Relaxed crystal structures

Ti16Ge7C6 (P3m1), relaxed in r2SCAN:
{"group": "P3m1", "cell": {"a": 3.065, "c": 49.899}, "sites": [["Ge", "1b", "1/3", "2/3", 0], ["Ti", "1c", "2/3", "1/3", 0.0419], ["C", "1a", 0, 0, 0.065], ["Ti", "1b", "1/3", "2/3", 0.0882], ["Ge", "1c", "2/3", "1/3", 0.13], ["Ti", "1b", "1/3", "2/3", 0.1717], ["C", "1a", 0, 0, 0.1949], ["Ti", "1c", "2/3", "1/3", 0.2181], ["Ge", "1b", "1/3", "2/3", 0.2597], ["Ti", "1c", "2/3", "1/3", 0.3014], ["C", "1a", 0, 0, 0.3246], ["Ti", "1b", "1/3", "2/3", 0.3478], ["Ge", "1c", "2/3", "1/3", 0.3895], ["Ti", "1b", "1/3", "2/3", 0.4312], ["C", "1a", 0, 0, 0.4544], ["Ti", "1c", "2/3", "1/3", 0.4776], ["Ge", "1b", "1/3", "2/3", 0.5192], ["Ti", "1c", "2/3", "1/3", 0.5609], ["C", "1a", 0, 0, 0.5841], ["Ti", "1b", "1/3", "2/3", 0.6073], ["Ge", "1c", "2/3", "1/3", 0.649], ["Ti", "1b", "1/3", "2/3", 0.6907], ["C", "1a", 0, 0, 0.7139], ["Ti", "1c", "2/3", "1/3", 0.737], ["Ge", "1b", "1/3", "2/3", 0.7791], ["Ti", "1c", "2/3", "1/3", 0.8212], ["Ti", "1b", "1/3", "2/3", 0.8661], ["Ti", "1a", 0, 0, 0.9134], ["Ti", "1c", "2/3", "1/3", 0.9579]]}

Sc6Be16Ge7 (Fm-3m), relaxed in r2SCAN:
{"group": "Fm-3m", "cell": {"a": 11.384}, "sites": [["Sc", "24e", 0.2996, 0, 0], ["Be", "32f", 0.1171, 0.1171, 0.1171], ["Be", "32f", 0.3216, 0.3216, 0.3216], ["Ge", "4a", 0, 0, 0], ["Ge", "24d", 0, 0.25, 0.25]]}

Sc6Be16Ge7 (P-6), relaxed in r2SCAN:
{"group": "P-6", "cell": {"a": 3.842, "c": 29.771}, "sites": [["Sc", "2g", 0, 0, 0.0623], ["Sc", "2g", 0, 0, 0.1867], ["Sc", "2g", 0, 0, 0.3108], ["Ge", "1c", "1/3", "2/3", 0], ["Be", "1e", "2/3", "1/3", 0], ["Be", "2h", "1/3", "2/3", 0.1249], ["Ge", "2i", "2/3", "1/3", 0.1248], ["Ge", "2h", "1/3", "2/3", 0.2487], ["Be", "2i", "2/3", "1/3", 0.2505], ["Be", "2h", "1/3", "2/3", 0.3759], ["Ge", "2i", "2/3", "1/3", 0.3684], ["Be", "6l", 0.3339, -0.0034, 0.4392], ["Be", "1b", 0, 0, 0.5], ["Be", "1d", "1/3", "2/3", 0.5], ["Be", "1f", "2/3", "1/3", 0.5]]}

Sc16Ge7Si6 (P2/m), relaxed in r2SCAN:
{"group": "P2/m", "cell": {"a": 7.007, "b": 11.77, "c": 6.981, "beta": 89.41}, "sites": [["Ge", "1a", 0, 0, 0], ["Ge", "2m", 0.3935, 0, 0.8576], ["Si", "2m", 0.1248, 0, 0.3864], ["Sc", "2i", 0, 0.3427, 0], ["Sc", "2l", 0.5, 0.3426, 0.5], ["Ge", "4o", 0.3698, 0.3287, 0.8714], ["Si", "4o", 0.1233, 0.3285, 0.3758], ["Sc", "4o", 0.172, 0.161, 0.6759], ["Sc", "4o", 0.3159, 0.1621, 0.1738], ["Sc", "2n", 0.1691, 0.5, 0.6676], ["Sc", "2n", 0.3259, 0.5, 0.1745]]}
